Relaxed point defects in LiNbO3 (R-3)

Each is one defect in a periodic cell, named by the atoms that it adds and removes. Nearby atoms may have rearranged, and its site needn't be the most stable one. Unless it was free, the lattice is the bulk crystal's, which may come from another functional.

One Li vacancy (Li37Nb38O114, charge -1), loosely relaxed in r2SCAN:
189
Lattice="-5.209 12.0298 -4.7394 7.8136 10.526 4.7394 13.0226 -1.5037 -4.7394" pbc="T T T"
O 8.739 8.712 -8.351
O 5.777 10.628 -8.349
O 8.921 12.236 -8.35
Li 7.806 7.595 -6.809
Li 5.289 11.979 -6.812
Li 10.341 11.984 -6.813
O 9.537 4.701 -5.86
O 6.779 5.918 -5.857
O 11.994 5.911 -5.855
O 1.727 9.21 -5.854
O 1.907 11.943 -5.86
O 12.318 11.933 -5.856
O 4.341 13.722 -5.856
O 11.994 14.93 -5.861
O 9.718 16.453 -5.855
O 4.503 7.425 -5.84
O 9.729 7.435 -5.849
O 6.927 9.156 -5.807
O 12.151 9.208 -5.84
O 4.179 10.408 -5.849
O 9.44 10.442 -5.808
O 7.07 11.976 -5.807
O 9.53 13.729 -5.849
O 6.783 14.94 -5.841
Nb 7.811 4.522 -5.081
Nb 13.02 4.504 -5.078
Nb -0.006 9.026 -5.078
Nb 5.211 9.018 -5.055
Nb 10.417 9.025 -5.056
Nb 2.616 13.526 -5.081
Nb 7.81 13.531 -5.055
Nb 13.011 13.524 -5.081
Nb 10.423 18.045 -5.078
Nb 7.812 10.524 -4.453
Nb 13.02 1.494 -4.398
Nb 5.203 6.013 -4.397
Nb 10.416 6.018 -4.398
Nb -2.612 10.531 -4.397
Nb 2.607 10.523 -4.398
Nb 13.023 10.519 -4.397
Nb 5.212 15.04 -4.397
Nb 10.414 15.033 -4.398
Nb 13.03 19.549 -4.397
O 8.815 0.117 -3.615
O 11.296 1.313 -3.614
O 8.508 3.099 -3.619
O 13.709 3.102 -3.624
O 6.234 4.612 -3.619
O 11.446 4.614 -3.619
O 3.477 5.814 -3.614
O 8.69 5.827 -3.616
O 13.904 5.827 -3.615
O 0.698 7.598 -3.615
O 5.891 7.587 -3.587
O 11.116 7.593 -3.596
O -1.564 9.129 -3.624
O 3.622 9.13 -3.595
O 8.839 9.137 -3.614
O 14.06 9.125 -3.614
O 0.877 10.334 -3.618
O 6.097 10.329 -3.614
O 11.316 10.328 -3.588
O -1.906 12.114 -3.613
O 3.306 12.112 -3.616
O 8.501 12.108 -3.615
O 13.722 12.114 -3.62
O 1.034 13.635 -3.617
O 11.442 13.634 -3.615
O 6.231 13.658 -3.587
O 3.481 14.848 -3.62
O 13.895 14.84 -3.618
O -1.701 14.86 -3.615
O 8.7 14.852 -3.596
O 5.901 16.635 -3.614
O 11.115 16.626 -3.618
O 16.323 16.597 -3.614
O 8.835 18.149 -3.614
O 14.048 18.146 -3.612
O 11.292 19.343 -3.624
Li 5.21 3.005 -2.689
Li 10.421 3 -2.689
Li 15.619 3 -2.688
Li -2.607 7.527 -2.687
Li 2.602 7.514 -2.687
Li 7.813 7.527 -2.693
Li 13.024 7.518 -2.688
Li -0.007 12.027 -2.689
Li 5.217 12.022 -2.693
Li 10.408 12.024 -2.693
Li 15.626 12.03 -2.689
Li 2.602 16.539 -2.689
Li 7.81 16.542 -2.687
Li 13.023 16.545 -2.689
Li 10.426 21.047 -2.687
Li 7.813 4.513 -2.052
Li 2.606 13.53 -2.052
Li 13.018 13.531 -2.052
Li 5.209 0.005 -2.044
Li 2.602 4.51 -2.049
Li 13.022 4.505 -2.047
Li -0.005 9.023 -2.047
Li 5.209 9.023 -2.044
Li 10.414 9.02 -2.044
Li 15.627 9.019 -2.048
Li 7.814 13.53 -2.044
Li 18.225 13.529 -2.044
Li 0.005 18.04 -2.044
Li 5.209 18.045 -2.049
Li 10.421 18.045 -2.047
O 4.333 1.704 -1.115
O 1.576 2.899 -1.149
O 6.799 2.896 -1.128
O -0.699 4.428 -1.13
O 4.517 4.431 -1.128
O 9.719 4.432 -1.123
O 1.723 6.206 -1.121
O 6.934 6.206 -1.117
O 12.142 6.202 -1.121
O 17.349 6.201 -1.129
O 4.181 7.411 -1.117
O 9.388 7.415 -1.115
O 14.597 7.409 -1.122
O 1.904 8.936 -1.121
O 7.113 8.937 -1.115
O 12.325 8.936 -1.117
O 17.534 8.936 -1.148
O 4.332 10.714 -1.115
O 9.537 10.712 -1.115
O 14.739 10.717 -1.128
O 1.583 11.92 -1.123
O 6.787 11.923 -1.115
O 11.991 11.922 -1.118
O 17.192 11.92 -1.115
O 4.513 13.445 -1.117
O 9.717 13.444 -1.115
O 14.926 13.461 -1.128
O 1.713 15.217 -1.128
O 6.932 15.226 -1.117
O 12.136 15.221 -1.123
O 4.182 16.426 -1.128
O 9.39 16.435 -1.121
O 1.914 17.95 -1.114
O 7.117 17.958 -1.121
O 4.328 19.738 -1.148
O 6.788 20.945 -1.13
Nb 2.596 1.518 -0.331
Nb 5.208 6.012 -0.334
Nb 10.419 6.014 -0.338
Nb 2.603 10.523 -0.338
Nb 7.812 10.524 -0.335
Nb 13.023 10.525 -0.335
Nb 18.222 10.509 -0.331
Nb 5.207 15.036 -0.335
Nb 10.415 15.037 -0.338
Nb 2.622 19.547 -0.33
Nb 5.219 3 0.334
Nb 2.602 7.513 0.338
Nb 7.812 7.517 0.342
Nb 13.025 7.517 0.338
Nb 5.208 12.029 0.341
Nb 10.417 12.027 0.341
Nb 15.626 12.039 0.334
Nb 2.593 16.534 0.334
Nb 7.81 16.543 0.338
O 5.913 4.599 1.114
O 3.63 6.117 1.123
O 8.838 6.119 1.122
O 6.09 7.33 1.129
O 11.298 7.329 1.118
O 3.302 9.103 1.119
O 8.508 9.107 1.124
O 13.721 9.106 1.123
O 6.237 10.631 1.124
O 11.441 10.631 1.128
O 3.484 11.84 1.122
O 8.692 11.836 1.124
O 13.894 11.842 1.114
O 5.906 13.613 1.128
O 11.115 13.615 1.122
O 3.631 15.133 1.115
O 8.837 15.142 1.119
O 6.086 16.351 1.123
Li 5.21 9.021 2.055
Li 10.416 9.022 2.054
Li 7.812 13.53 2.054
Li 7.812 10.526 2.708
O 6.793 8.919 3.635
O 9.714 10.445 3.635
O 6.932 12.21 3.635

One Li vacancy (Li37Nb38O114, atomic moments summing to 0.8 μB), relaxed in r2SCAN:
189
Lattice="-5.209 12.0298 -4.7394 7.8136 10.526 4.7394 13.0226 -1.5037 -4.7394" pbc="T T T"
O 8.742 8.707 -8.348
O 5.777 10.629 -8.348
O 8.924 12.237 -8.348
Li 7.805 7.594 -6.805
Li 5.285 11.981 -6.808
Li 10.343 11.982 -6.809
O 9.537 4.701 -5.86
O 6.779 5.915 -5.859
O 11.994 5.909 -5.858
O 9.731 7.433 -5.853
O 1.728 9.208 -5.858
O 4.176 10.408 -5.85
O 1.907 11.941 -5.859
O 12.323 11.934 -5.86
O 4.338 13.723 -5.858
O 9.531 13.729 -5.853
O 11.992 14.929 -5.861
O 9.719 16.453 -5.858
O 4.503 7.423 -5.844
O 6.928 9.153 -5.807
O 12.154 9.208 -5.844
O 9.439 10.44 -5.81
O 7.069 11.974 -5.809
O 6.782 14.941 -5.845
Nb 7.809 4.52 -5.08
Nb 13.02 4.505 -5.079
Nb 0 9.022 -5.08
Nb 5.207 9.014 -5.056
Nb 10.422 9.022 -5.058
Nb 2.614 13.528 -5.08
Nb 7.808 13.535 -5.059
Nb 13.011 13.525 -5.08
Nb 10.42 18.044 -5.079
Nb 7.813 10.524 -4.456
Nb 13.02 1.499 -4.398
Nb 5.203 6.013 -4.397
Nb 10.418 6.016 -4.399
Nb -2.598 10.53 -4.406
Nb 2.607 10.523 -4.397
Nb 13.026 10.52 -4.398
Nb 5.211 15.04 -4.397
Nb 10.416 15.036 -4.4
Nb 13.025 19.547 -4.398
O 8.818 0.115 -3.618
O 11.296 1.312 -3.613
O 8.508 3.099 -3.618
O 13.709 3.105 -3.622
O 6.235 4.612 -3.62
O 11.445 4.615 -3.619
O 3.476 5.813 -3.615
O 8.69 5.827 -3.618
O 13.901 5.826 -3.619
O 0.698 7.601 -3.619
O 5.89 7.589 -3.59
O 11.115 7.595 -3.6
O -1.563 9.129 -3.624
O 3.623 9.129 -3.597
O 8.84 9.135 -3.62
O 14.061 9.126 -3.614
O 0.877 10.333 -3.62
O 6.095 10.332 -3.62
O 11.315 10.329 -3.593
O -1.905 12.112 -3.614
O 3.305 12.114 -3.616
O 8.502 12.107 -3.621
O 13.722 12.115 -3.62
O 1.035 13.635 -3.616
O 11.444 13.634 -3.618
O 6.233 13.657 -3.592
O 3.481 14.848 -3.619
O 13.897 14.843 -3.62
O -1.703 14.859 -3.618
O 8.699 14.851 -3.602
O 5.9 16.635 -3.614
O 11.114 16.625 -3.618
O 16.324 16.603 -3.617
O 8.838 18.149 -3.618
O 14.05 18.146 -3.616
O 11.29 19.344 -3.621
Li 5.209 3.005 -2.691
Li 10.42 3.002 -2.69
Li 15.62 3 -2.69
Li -2.606 7.524 -2.688
Li 2.603 7.514 -2.689
Li 7.812 7.528 -2.695
Li 13.024 7.518 -2.689
Li -0.003 12.027 -2.689
Li 5.217 12.024 -2.694
Li 10.407 12.024 -2.695
Li 15.626 12.029 -2.69
Li 2.604 16.539 -2.692
Li 7.811 16.541 -2.69
Li 13.022 16.544 -2.688
Li 10.423 21.05 -2.688
Li 2.603 4.509 -2.051
Li 7.813 4.513 -2.052
Li 2.609 13.529 -2.051
Li 13.018 13.53 -2.051
Li 5.21 0.002 -2.048
Li 13.02 4.508 -2.048
Li -0.002 9.022 -2.047
Li 5.209 9.023 -2.044
Li 10.414 9.019 -2.045
Li 15.628 9.02 -2.05
Li 7.815 13.529 -2.045
Li 18.228 13.53 -2.045
Li 0.001 18.04 -2.047
Li 5.209 18.043 -2.05
Li 10.42 18.042 -2.047
O 1.574 2.898 -1.151
O 4.332 1.699 -1.116
O 6.795 2.895 -1.128
O -0.697 4.424 -1.128
O 4.517 4.429 -1.128
O 9.719 4.43 -1.123
O 1.724 6.205 -1.123
O 6.933 6.206 -1.118
O 12.142 6.203 -1.121
O 17.35 6.203 -1.127
O 4.179 7.411 -1.117
O 9.387 7.415 -1.117
O 14.597 7.409 -1.124
O 1.906 8.936 -1.122
O 7.113 8.936 -1.118
O 12.325 8.935 -1.118
O 17.538 8.935 -1.146
O 4.333 10.715 -1.116
O 9.538 10.712 -1.117
O 14.74 10.717 -1.127
O 1.582 11.921 -1.122
O 6.786 11.923 -1.117
O 11.99 11.92 -1.12
O 17.194 11.921 -1.117
O 4.515 13.445 -1.118
O 9.718 13.443 -1.117
O 14.928 13.457 -1.129
O 1.717 15.22 -1.127
O 6.933 15.227 -1.118
O 12.138 15.221 -1.122
O 4.181 16.426 -1.127
O 9.389 16.433 -1.122
O 1.91 17.948 -1.119
O 7.118 17.957 -1.124
O 4.325 19.737 -1.146
O 6.786 20.942 -1.13
Nb 2.594 1.519 -0.334
Nb 5.207 6.012 -0.335
Nb 10.417 6.014 -0.339
Nb 2.605 10.523 -0.339
Nb 7.812 10.525 -0.338
Nb 13.022 10.526 -0.336
Nb 18.222 10.513 -0.333
Nb 5.208 15.036 -0.335
Nb 10.416 15.035 -0.339
Nb 2.614 19.542 -0.338
Nb 5.221 3.001 0.333
Nb 2.602 7.515 0.337
Nb 7.811 7.517 0.34
Nb 13.023 7.517 0.337
Nb 5.21 12.029 0.342
Nb 10.418 12.027 0.341
Nb 15.625 12.04 0.333
Nb 2.597 16.531 0.333
Nb 7.813 16.541 0.338
O 5.913 4.599 1.116
O 3.631 6.118 1.122
O 8.839 6.121 1.122
O 6.088 7.33 1.128
O 11.297 7.329 1.118
O 3.301 9.104 1.119
O 8.507 9.107 1.122
O 13.72 9.106 1.122
O 6.239 10.631 1.123
O 11.443 10.63 1.126
O 3.485 11.839 1.12
O 8.692 11.835 1.121
O 13.895 11.842 1.115
O 5.907 13.616 1.127
O 11.115 13.615 1.12
O 3.631 15.135 1.117
O 8.839 15.141 1.118
O 6.087 16.351 1.121
Li 10.414 9.022 2.05
Li 7.813 13.53 2.049
Li 5.208 9.023 2.051
Li 7.813 10.526 2.701
O 6.793 8.922 3.636
O 9.711 10.443 3.637
O 6.936 12.207 3.637

One Li vacancy (Li15Nb16O48, charge +2, atomic moments summing to 0.8 μB), loosely relaxed in HSE06:
79
Lattice="-5.209 -9.0223 0 -10.4181 0 0 -5.209 -3.0074 -9.4789" pbc="T T T"
Nb -15.637 -9.05 -9.182
Nb -7.832 -4.557 -9.171
Nb -10.448 -9.058 -9.109
Nb -13.048 -4.528 -9.136
O -14.646 -10.455 -8.407
O -12.171 -9.27 -8.361
O -17.335 -9.219 -8.372
O -14.911 -7.491 -8.412
O -9.759 -7.446 -8.352
O -11.999 -5.914 -8.357
O -6.778 -5.924 -8.387
O -14.711 -4.875 -8.363
O -9.552 -4.746 -8.372
O -7.305 -2.939 -8.424
O -9.333 -10.323 -8.311
O -12.367 -2.948 -8.336
Li -12.976 -7.56 -7.552
Li -7.84 -7.561 -7.624
Li -10.426 -3.05 -7.574
Li -13.202 -10.531 -7.002
Li -15.445 -6.24 -7.015
Li -10.405 -5.995 -6.904
Li -18.336 -10.605 -6.844
O -6.162 -3.483 -6.074
O -6.158 -2.159 -6.124
O -16.526 -7.57 -5.873
O -13.695 -6.201 -5.882
O -8.324 -5.903 -5.871
O -8.935 -3.04 -5.851
O -16.409 -10.587 -5.805
O -13.885 -8.904 -5.848
O -8.641 -8.742 -5.849
O -11.384 -7.733 -5.835
O -11.34 -4.341 -5.831
O -14.072 -3.199 -5.726
Nb -13.015 -4.666 -5.056
Nb -15.572 -9.04 -5.037
Nb -8.039 -4.331 -4.871
Nb -10.173 -8.714 -4.792
Nb -7.552 -7.335 -4.533
Nb -12.984 -7.63 -4.431
Nb -10.6 -2.916 -4.448
Nb -5.019 -3.034 -4.296
O -9.423 -7.429 -3.685
O -12.334 -6.008 -3.664
O -6.975 -5.806 -3.651
O -6.842 -3.172 -3.711
O -4.441 -1.352 -3.706
O -11.916 -8.962 -3.612
O -6.758 -8.783 -3.649
O -14.684 -7.791 -3.628
O -9.462 -4.368 -3.635
O -12.208 -3.235 -3.593
O -9.804 -1.425 -3.611
O -4.179 -4.5 -3.547
Li -10.472 -5.963 -2.585
Li -5.162 -6.048 -2.557
Li -7.79 -1.509 -2.594
Li -2.571 -1.405 -2.608
Li -15.604 -9.026 -1.92
Li -13.046 -4.509 -1.928
Li -7.778 -4.563 -1.784
Li -10.507 -9.08 -1.721
O -8.535 -9.133 -1.2
O -8.707 -2.819 -1.163
O -13.716 -9.121 -1.087
O -11.346 -7.341 -1.122
O -6.096 -7.347 -1.102
O -14.084 -6.157 -1.108
O -8.856 -6.161 -1.141
O -11.11 -4.609 -1.138
O -5.916 -4.623 -1.091
O -3.54 -2.819 -1.14
O -6.264 -1.656 -1.112
O -11.466 -1.636 -1.136
Nb -7.831 -7.576 -0.378
Nb -10.415 -3.014 -0.365
Nb -13.056 -7.523 -0.296
Nb -5.236 -3.042 -0.311

One Li vacancy (Li15Nb16O48, charge +1), loosely relaxed in HSE06:
79
Lattice="-5.209 -9.0223 0 -10.4181 0 0 -5.209 -3.0074 -9.4789" pbc="T T T"
Nb -15.613 -9.051 -9.21
Nb -7.808 -4.542 -9.16
Nb -10.418 -9.052 -9.127
Nb -13.029 -4.528 -9.133
O -14.616 -10.435 -8.41
O -12.144 -9.261 -8.375
O -17.311 -9.215 -8.404
O -14.898 -7.489 -8.423
O -6.754 -5.918 -8.385
O -14.69 -4.873 -8.362
O -9.529 -4.735 -8.364
O -7.274 -2.934 -8.403
O -9.31 -10.327 -8.342
O -9.734 -7.447 -8.35
O -11.979 -5.913 -8.349
O -12.352 -2.942 -8.341
Li -7.795 -7.576 -7.604
Li -12.978 -7.562 -7.53
Li -10.411 -3.016 -7.532
Li -15.45 -6.253 -6.997
Li -13.078 -10.515 -6.918
Li -10.392 -5.971 -6.878
Li -18.366 -10.66 -6.832
O -13.953 -8.869 -5.86
O -8.709 -8.818 -5.91
O -11.462 -7.802 -5.878
O -16.636 -7.606 -5.899
O -13.724 -6.163 -5.879
O -8.33 -5.88 -5.883
O -6.192 -3.32 -5.945
O -8.936 -3.029 -5.863
O -16.408 -10.606 -5.809
O -11.348 -4.338 -5.827
O -6.15 -1.864 -5.794
O -14.062 -3.144 -5.664
Nb -15.649 -9.024 -5.056
Nb -10.291 -8.941 -4.957
Nb -13.039 -4.627 -5.045
Nb -7.925 -4.285 -4.948
Nb -7.701 -7.369 -4.52
Nb -13.022 -7.626 -4.429
Nb -10.562 -2.947 -4.431
Nb -5.079 -3.011 -4.227
O -9.535 -7.592 -3.794
O -6.82 -8.793 -3.665
O -12.334 -6.015 -3.675
O -7.02 -5.869 -3.669
O -9.379 -4.332 -3.668
O -11.978 -8.95 -3.601
O -14.731 -7.776 -3.635
O -4.188 -4.513 -3.552
O -12.175 -3.254 -3.568
O -9.828 -1.413 -3.611
O -4.464 -1.355 -3.582
O -6.86 -3.253 -3.524
Li -10.468 -6.014 -2.655
Li -5.174 -6.065 -2.613
Li -7.803 -1.523 -2.609
Li -2.569 -1.423 -2.612
Li -15.59 -9.024 -1.96
Li -13.032 -4.514 -1.964
Li -10.475 -9.093 -1.854
Li -7.737 -4.51 -1.909
O -8.505 -9.133 -1.176
O -8.836 -6.179 -1.172
O -11.078 -4.603 -1.158
O -8.691 -2.807 -1.157
O -13.707 -9.125 -1.087
O -11.32 -7.349 -1.139
O -6.076 -7.35 -1.106
O -14.058 -6.159 -1.127
O -5.889 -4.616 -1.085
O -3.515 -2.825 -1.124
O -11.446 -1.628 -1.127
O -6.237 -1.646 -1.097
Nb -7.808 -7.567 -0.368
Nb -10.399 -3.015 -0.364
Nb -13.034 -7.523 -0.315
Nb -5.211 -3.033 -0.3

One Li vacancy (Li15Nb16O48, atomic moments summing to 0.8 μB), loosely relaxed in HSE06:
79
Lattice="-5.209 -9.0223 0 -10.4181 0 0 -5.209 -3.0074 -9.4789" pbc="T T T"
Nb -10.523 -8.892 -9.267
Nb -15.621 -9.024 -9.173
Nb -7.777 -4.531 -9.156
Nb -13.054 -4.5 -9.149
O -14.628 -10.423 -8.387
O -17.377 -9.23 -8.424
O -12.129 -9.198 -8.371
O -14.943 -7.471 -8.372
O -9.722 -7.448 -8.385
O -11.977 -5.876 -8.397
O -6.779 -5.913 -8.361
O -9.534 -4.725 -8.393
O -12.346 -2.905 -8.4
O -7.261 -2.922 -8.361
O -9.267 -10.244 -8.252
O -14.696 -4.831 -8.35
Li -13.042 -7.503 -7.403
Li -7.804 -7.533 -7.414
Li -10.417 -3.003 -7.423
Li -12.934 -10.602 -6.775
Li -10.414 -6.013 -6.753
Li -15.626 -5.921 -6.781
Li -18.235 -10.609 -6.724
O -16.305 -10.615 -5.856
O -13.912 -8.823 -5.863
O -8.701 -8.829 -5.853
O -16.661 -7.651 -5.86
O -11.446 -7.63 -5.851
O -13.694 -6.094 -5.855
O -11.14 -10.584 -5.825
O -8.5 -6.111 -5.839
O -6.102 -4.374 -5.811
O -11.296 -4.316 -5.844
O -13.995 -3.112 -5.811
O -8.839 -3.145 -5.848
Nb -15.623 -9.027 -5.082
Nb -10.418 -9.028 -5.076
Nb -13.014 -4.515 -5.053
Nb -7.807 -4.525 -5.057
Nb -5.208 -3.015 -4.48
Nb -13.019 -7.524 -4.424
Nb -7.811 -7.535 -4.411
Nb -10.408 -3.016 -4.411
O -11.997 -8.898 -3.623
O -6.775 -8.916 -3.631
O -14.737 -7.723 -3.641
O -9.523 -7.729 -3.623
O -7.135 -5.959 -3.605
O -12.349 -5.947 -3.613
O -9.384 -4.396 -3.611
O -4.182 -4.388 -3.634
O -12.109 -3.221 -3.606
O -6.909 -3.217 -3.635
O -9.727 -1.426 -3.638
O -4.533 -1.435 -3.648
Li -5.177 -6.015 -2.8
Li -10.413 -6.021 -2.736
Li -7.802 -1.532 -2.745
Li -2.628 -1.515 -2.738
Li -15.64 -9.029 -2.064
Li -10.399 -9.026 -2.119
Li -13.024 -4.514 -2.066
Li -7.838 -4.498 -2.091
O -8.489 -9.12 -1.163
O -11.298 -7.327 -1.175
O -13.771 -9.095 -1.079
O -6.09 -7.368 -1.063
O -14.072 -6.15 -1.126
O -8.844 -6.15 -1.097
O -11.082 -4.598 -1.121
O -5.918 -4.554 -1.123
O -8.701 -2.793 -1.14
O -3.494 -2.799 -1.127
O -11.439 -1.627 -1.089
O -6.238 -1.583 -1.149
Nb -12.983 -7.514 -0.391
Nb -7.84 -7.576 -0.324
Nb -10.397 -3.019 -0.326
Nb -5.204 -2.904 -0.336

One Li vacancy (Li15Nb16O48, charge -1), loosely relaxed in HSE06:
79
Lattice="-5.209 -9.0223 0 -10.4181 0 0 -5.209 -3.0074 -9.4789" pbc="T T T"
Nb -15.628 -9.026 -9.17
Nb -10.428 -9.03 -9.156
Nb -13.02 -4.503 -9.154
Nb -7.804 -4.526 -9.156
O -14.624 -10.415 -8.384
O -9.315 -10.303 -8.369
O -17.335 -9.202 -8.383
O -12.138 -9.226 -8.37
O -14.932 -7.458 -8.382
O -9.741 -7.431 -8.39
O -11.981 -5.9 -8.388
O -6.784 -5.905 -8.368
O -14.68 -4.832 -8.369
O -9.535 -4.727 -8.389
O -12.337 -2.924 -8.369
O -7.265 -2.92 -8.37
Li -7.825 -7.531 -7.452
Li -10.413 -3.01 -7.451
Li -13.026 -7.52 -7.448
Li -18.322 -10.573 -6.822
Li -12.932 -10.591 -6.822
Li -10.419 -6.016 -6.803
Li -15.631 -5.936 -6.816
O -16.304 -10.61 -5.855
O -13.916 -8.818 -5.857
O -16.659 -7.64 -5.856
O -8.837 -3.139 -5.85
O -11.153 -10.577 -5.808
O -8.718 -8.827 -5.85
O -11.452 -7.629 -5.843
O -13.699 -6.087 -5.847
O -8.503 -6.109 -5.842
O -6.106 -4.375 -5.81
O -11.299 -4.314 -5.844
O -14.001 -3.102 -5.811
Nb -15.628 -9.022 -5.083
Nb -10.43 -9.022 -5.057
Nb -13.019 -4.502 -5.057
Nb -7.812 -4.522 -5.057
Nb -5.211 -3.013 -4.478
Nb -13.027 -7.514 -4.415
Nb -7.818 -7.535 -4.416
Nb -10.408 -3.012 -4.416
O -12.004 -8.888 -3.612
O -6.784 -8.916 -3.637
O -14.742 -7.719 -3.635
O -9.525 -7.725 -3.617
O -7.143 -5.958 -3.614
O -12.345 -5.938 -3.617
O -9.388 -4.392 -3.617
O -4.18 -4.381 -3.638
O -12.11 -3.209 -3.613
O -6.91 -3.219 -3.636
O -9.729 -1.422 -3.638
O -4.541 -1.435 -3.639
Li -10.419 -6.018 -2.688
Li -5.205 -5.997 -2.7
Li -7.801 -1.522 -2.698
Li -2.63 -1.513 -2.701
Li -10.424 -9.024 -2.05
Li -15.627 -9.023 -2.038
Li -13.02 -4.51 -2.049
Li -7.813 -4.516 -2.049
O -8.492 -9.113 -1.159
O -14.064 -6.14 -1.16
O -8.702 -2.802 -1.158
O -13.719 -9.097 -1.097
O -11.322 -7.313 -1.124
O -6.101 -7.34 -1.099
O -8.844 -6.149 -1.121
O -11.088 -4.586 -1.123
O -5.894 -4.597 -1.13
O -3.494 -2.81 -1.13
O -11.434 -1.615 -1.098
O -6.239 -1.622 -1.129
Nb -13.04 -7.496 -0.331
Nb -7.827 -7.549 -0.333
Nb -10.392 -3.005 -0.331
Nb -5.211 -3.01 -0.348

One interstitial O atom (Li16Nb16O49, charge -2), loosely relaxed in r2SCAN:
81
Lattice="-5.209 -9.0223 0 -10.4181 0 0 -5.209 -3.0074 -9.4789" pbc="T T T"
Nb -15.631 -9.021 -9.17
Nb -10.51 -8.987 -9.074
Nb -7.807 -4.609 -9.082
Nb -12.941 -4.455 -9.1
O -14.66 -10.455 -8.374
O -17.36 -9.145 -8.377
O -14.875 -7.46 -8.378
O -9.712 -7.416 -8.388
O -11.975 -5.903 -8.377
O -9.554 -4.717 -8.382
O -9.401 -10.401 -8.333
O -6.699 -5.917 -8.27
O -14.708 -4.699 -8.34
O -7.132 -2.955 -8.333
O -12.363 -2.843 -8.282
O -12.188 -9.311 -8.243
Li -13.024 -7.502 -7.451
Li -7.825 -7.528 -7.437
Li -10.408 -3.023 -7.446
Li -5.206 -3.003 -7.35
Li -10.412 -6.011 -6.873
Li -18.236 -10.541 -6.785
Li -13.005 -10.522 -6.769
Li -15.643 -6.013 -6.782
O -13.663 -6.189 -5.972
O -8.937 -3.114 -5.96
O -8.644 -8.771 -5.937
O -11.42 -7.663 -5.888
O -8.499 -6.076 -5.877
O -11.32 -4.323 -5.891
O -16.385 -10.583 -5.845
O -11.1 -10.634 -5.838
O -13.903 -8.899 -5.847
O -16.605 -7.588 -5.844
O -6.078 -4.317 -5.838
O -14.066 -3.101 -5.838
Nb -13.098 -4.571 -5.154
Nb -10.332 -9.068 -5.123
Nb -15.633 -9.023 -5.052
Nb -7.828 -4.412 -5.132
Nb -12.956 -7.577 -4.441
Nb -7.8 -7.433 -4.426
Nb -10.502 -3.042 -4.436
Nb -5.209 -3.026 -4.257
O -4.192 -4.689 -3.848
O -7.149 -3.025 -3.842
O -4.318 -1.326 -3.774
O -9.516 -7.665 -3.655
O -12.288 -5.973 -3.681
O -9.441 -4.412 -3.662
O -11.937 -8.947 -3.62
O -6.784 -8.847 -3.611
O -14.687 -7.747 -3.62
O -7.115 -5.856 -3.619
O -12.206 -3.237 -3.629
O -9.787 -1.453 -3.62
Li -10.426 -6.017 -2.732
Li -5.15 -6.042 -2.717
Li -7.877 -1.521 -2.718
Li -2.613 -1.456 -2.688
O -5.229 -3.132 -2.37
Li -12.977 -4.465 -2.052
Li -15.633 -9.017 -2.01
Li -10.458 -8.996 -2.044
Li -7.827 -4.573 -2.017
O -8.509 -9.17 -1.111
O -13.744 -9.061 -1.088
O -6.107 -7.376 -1.066
O -11.361 -7.282 -1.131
O -8.844 -6.186 -1.121
O -14.125 -6.08 -1.122
O -11.052 -4.558 -1.128
O -8.636 -2.777 -1.126
O -11.392 -1.594 -1.075
O -6.19 -4.711 -0.862
O -3.281 -2.934 -0.949
O -6.203 -1.374 -0.947
Nb -5.212 -3.02 -0.484
Nb -7.83 -7.598 -0.3
Nb -13.094 -7.453 -0.314
Nb -10.339 -2.97 -0.311

One interstitial O atom (Li16Nb16O49, charge +2), loosely relaxed in r2SCAN:
81
Lattice="-5.209 -9.0223 0 -10.4181 0 0 -5.209 -3.0074 -9.4789" pbc="T T T"
Nb -7.872 -4.559 -9.177
Nb -15.688 -9.041 -9.095
Nb -10.574 -8.956 -9.147
Nb -13.106 -4.551 -9.112
O -9.865 -10.844 -8.482
O -14.685 -10.468 -8.358
O -6.85 -5.922 -8.355
O -9.605 -4.729 -8.367
O -7.245 -2.953 -8.374
O -17.458 -9.302 -8.344
O -12.256 -9.217 -8.35
O -15.009 -7.481 -8.299
O -9.766 -7.436 -8.345
O -12.045 -5.913 -8.333
O -14.812 -4.81 -8.315
O -12.454 -2.92 -8.324
Li -5.488 -3.4 -7.551
Li -13.051 -7.505 -7.389
Li -7.865 -7.507 -7.415
Li -10.381 -3.055 -7.407
O -9.742 -10.088 -7.229
Li -13.125 -10.463 -6.891
Li -15.548 -6.069 -6.757
Li -10.349 -6.01 -6.772
Li -18.053 -10.61 -6.682
O -10.792 -10.461 -6.23
O -6.001 -4.231 -5.889
O -8.815 -3.054 -5.87
O -16.286 -10.6 -5.819
O -13.856 -8.836 -5.824
O -8.573 -8.684 -5.766
O -16.552 -7.562 -5.791
O -11.365 -7.598 -5.805
O -13.657 -6.13 -5.821
O -8.401 -6.012 -5.817
O -11.203 -4.339 -5.837
O -13.916 -3.156 -5.805
Nb -7.744 -4.389 -5.073
Nb -15.576 -9.029 -5.025
Nb -12.892 -4.57 -5.037
Nb -10.232 -8.778 -4.863
Nb -12.995 -7.546 -4.374
Nb -7.622 -7.386 -4.372
Nb -5.04 -3.054 -4.436
Nb -10.363 -2.993 -4.368
O -6.827 -3.039 -3.734
O -4.451 -1.387 -3.706
O -11.921 -8.942 -3.608
O -6.725 -8.858 -3.574
O -14.688 -7.718 -3.559
O -9.433 -7.558 -3.565
O -12.303 -5.951 -3.567
O -6.99 -5.796 -3.586
O -9.278 -4.344 -3.588
O -12.072 -3.23 -3.582
O -9.693 -1.395 -3.581
O -4.141 -4.413 -3.546
Li -5.155 -6.034 -2.65
Li -7.764 -1.514 -2.692
Li -2.569 -1.473 -2.707
Li -10.399 -5.948 -2.625
Li -15.649 -9.031 -2.012
Li -7.874 -4.56 -1.99
Li -13.036 -4.514 -2.002
Li -10.483 -9.098 -1.914
O -8.576 -9.146 -1.164
O -11.341 -7.396 -1.159
O -13.787 -9.157 -1.084
O -6.204 -7.318 -1.138
O -8.94 -6.126 -1.083
O -11.18 -4.648 -1.083
O -8.746 -2.86 -1.083
O -3.564 -2.835 -1.139
O -11.492 -1.641 -1.118
O -6.306 -1.616 -1.105
O -14.139 -6.196 -0.979
O -5.999 -4.63 -1.042
Nb -7.906 -7.563 -0.362
Nb -12.997 -7.582 -0.349
Nb -10.479 -3.046 -0.325
Nb -5.264 -2.978 -0.307
